Relaxed structures: YAgSe2

Biaxial strain was applied to YAgSe2 in the (010) plane. Positive strain is tensile. Indices refer to the conventional cell of the ordered crystal (C2/m). The atoms and the rest of the lattice relaxed, so that the only stress is the imposed one.

YAgSe2 (C2/m), relaxed in LDA (SIESTA):
{"group": "C2/m", "cell": {"a": 15.093, "b": 4.119, "c": 7.006, "beta": 117.06}, "sites": [["Ag", "4i", 0.0581, 0, 0.7354], ["Se", "4i", 0.1333, 0.5, 0.9918], ["Se", "4i", 0.135, 0, 0.4565], ["Y", "4i", 0.2396, 0.5, 0.7475]]}

YAgSe2 (C2/m), -1% biaxial strain in the (010) plane, relaxed in r2SCAN (our DFT code):
{"group": "C2/m", "cell": {"a": 15.421, "b": 4.219, "c": 7.145, "beta": 116.96}, "sites": [["Ag", "4i", 0.0519, 0, 0.7361], ["Se", "4i", 0.1355, 0.5, 0.9827], ["Se", "4i", 0.138, 0, 0.4689], ["Y", "4i", 0.2449, 0.5, 0.7496]]}

YAgSe2 (C2/m), -1% biaxial strain in the (010) plane, relaxed in PBEsol (our DFT code):
{"group": "C2/m", "cell": {"a": 15.087, "b": 4.181, "c": 7.001, "beta": 117.48}, "sites": [["Ag", "4i", 0.0604, 0, 0.7395], ["Se", "4i", 0.1326, 0.5, 0.9886], ["Se", "4i", 0.1338, 0, 0.4565], ["Y", "4i", 0.2403, 0.5, 0.7471]]}

YAgSe2 (C2/m), -1% biaxial strain in the (010) plane, relaxed in LDA (SIESTA):
{"group": "C2/m", "cell": {"a": 14.943, "b": 4.15, "c": 6.936, "beta": 117.05}, "sites": [["Ag", "4i", 0.0597, 0, 0.7409], ["Se", "4i", 0.1324, 0.5, 0.995], ["Se", "4i", 0.1345, 0, 0.4559], ["Y", "4i", 0.2387, 0.5, 0.7469]]}

YAgSe2 (C2/m), -0.5% biaxial strain in the (010) plane, relaxed in r2SCAN (our DFT code):
{"group": "C2/m", "cell": {"a": 15.498, "b": 4.204, "c": 7.181, "beta": 116.96}, "sites": [["Ag", "4i", 0.0509, 0, 0.7334], ["Se", "4i", 0.1358, 0.5, 0.9811], ["Se", "4i", 0.1384, 0, 0.4695], ["Y", "4i", 0.2455, 0.5, 0.7501]]}

YAgSe2 (C2/m), -0.5% biaxial strain in the (010) plane, relaxed in PBEsol (our DFT code):
{"group": "C2/m", "cell": {"a": 15.164, "b": 4.166, "c": 7.037, "beta": 117.48}, "sites": [["Ag", "4i", 0.0597, 0, 0.7369], ["Se", "4i", 0.1331, 0.5, 0.9871], ["Se", "4i", 0.1341, 0, 0.4568], ["Y", "4i", 0.2407, 0.5, 0.7474]]}

YAgSe2 (C2/m), -0.5% biaxial strain in the (010) plane, relaxed in LDA (SIESTA):
{"group": "C2/m", "cell": {"a": 15.019, "b": 4.133, "c": 6.971, "beta": 117.05}, "sites": [["Ag", "4i", 0.0587, 0, 0.7377], ["Se", "4i", 0.1328, 0.5, 0.9931], ["Se", "4i", 0.135, 0, 0.4564], ["Y", "4i", 0.2392, 0.5, 0.7474]]}

YAgSe2 (C2/m), +0.5% biaxial strain in the (010) plane, relaxed in r2SCAN (our DFT code):
{"group": "C2/m", "cell": {"a": 15.654, "b": 4.177, "c": 7.254, "beta": 116.96}, "sites": [["Ag", "4i", 0.049, 0, 0.7285], ["Se", "4i", 0.1366, 0.5, 0.9781], ["Se", "4i", 0.1392, 0, 0.4709], ["Y", "4i", 0.2467, 0.5, 0.751]]}

YAgSe2 (C2/m), +0.5% biaxial strain in the (010) plane, relaxed in PBEsol (our DFT code):
{"group": "C2/m", "cell": {"a": 15.316, "b": 4.138, "c": 7.107, "beta": 117.48}, "sites": [["Ag", "4i", 0.0582, 0, 0.7321], ["Se", "4i", 0.1341, 0.5, 0.9842], ["Se", "4i", 0.1346, 0, 0.4577], ["Y", "4i", 0.2416, 0.5, 0.7481]]}

YAgSe2 (C2/m), +0.5% biaxial strain in the (010) plane, relaxed in LDA (SIESTA):
{"group": "C2/m", "cell": {"a": 15.17, "b": 4.103, "c": 7.041, "beta": 117.05}, "sites": [["Ag", "4i", 0.0574, 0, 0.733], ["Se", "4i", 0.1339, 0.5, 0.9903], ["Se", "4i", 0.1353, 0, 0.457], ["Y", "4i", 0.24, 0.5, 0.7478]]}

YAgSe2 (C2/m), +1% biaxial strain in the (010) plane, relaxed in r2SCAN (our DFT code):
{"group": "C2/m", "cell": {"a": 15.732, "b": 4.164, "c": 7.29, "beta": 116.96}, "sites": [["Ag", "4i", 0.0481, 0, 0.7265], ["Se", "4i", 0.137, 0.5, 0.9766], ["Se", "4i", 0.1396, 0, 0.4716], ["Y", "4i", 0.2472, 0.5, 0.7515]]}

YAgSe2 (C2/m), +1% biaxial strain in the (010) plane, relaxed in PBEsol (our DFT code):
{"group": "C2/m", "cell": {"a": 15.392, "b": 4.124, "c": 7.143, "beta": 117.48}, "sites": [["Ag", "4i", 0.0574, 0, 0.7298], ["Se", "4i", 0.1346, 0.5, 0.9828], ["Se", "4i", 0.1349, 0, 0.4583], ["Y", "4i", 0.2419, 0.5, 0.7484]]}

YAgSe2 (C2/m), +1% biaxial strain in the (010) plane, relaxed in LDA (SIESTA):
{"group": "C2/m", "cell": {"a": 15.245, "b": 4.089, "c": 7.076, "beta": 117.05}, "sites": [["Ag", "4i", 0.0564, 0, 0.7305], ["Se", "4i", 0.1343, 0.5, 0.9886], ["Se", "4i", 0.1357, 0, 0.4578], ["Y", "4i", 0.2404, 0.5, 0.7483]]}

YAgSe2 (C2/m), +1% biaxial strain in the (010) plane, other dimensions held, relaxed in r2SCAN (our DFT code):
{"group": "C2/m", "cell": {"a": 15.732, "b": 4.19, "c": 7.29, "beta": 116.96}, "sites": [["Ag", "4i", 0.048, 0, 0.7275], ["Se", "4i", 0.1372, 0.5, 0.9764], ["Se", "4i", 0.1399, 0, 0.4728], ["Y", "4i", 0.2475, 0.5, 0.7516]]}

YAgSe2 (C2/m), +1% biaxial strain in the (010) plane, other dimensions held, relaxed in PBEsol (our DFT code):
{"group": "C2/m", "cell": {"a": 15.392, "b": 4.152, "c": 7.143, "beta": 117.48}, "sites": [["Ag", "4i", 0.0574, 0, 0.7311], ["Se", "4i", 0.1349, 0.5, 0.9825], ["Se", "4i", 0.1351, 0, 0.4596], ["Y", "4i", 0.2422, 0.5, 0.7484]]}

YAgSe2 (C2/m), +1% biaxial strain in the (010) plane, other dimensions held, relaxed in LDA (SIESTA):
{"group": "C2/m", "cell": {"a": 15.245, "b": 4.118, "c": 7.076, "beta": 117.05}, "sites": [["Ag", "4i", 0.0565, 0, 0.732], ["Se", "4i", 0.1346, 0.5, 0.9884], ["Se", "4i", 0.136, 0, 0.4593], ["Y", "4i", 0.2407, 0.5, 0.7483]]}
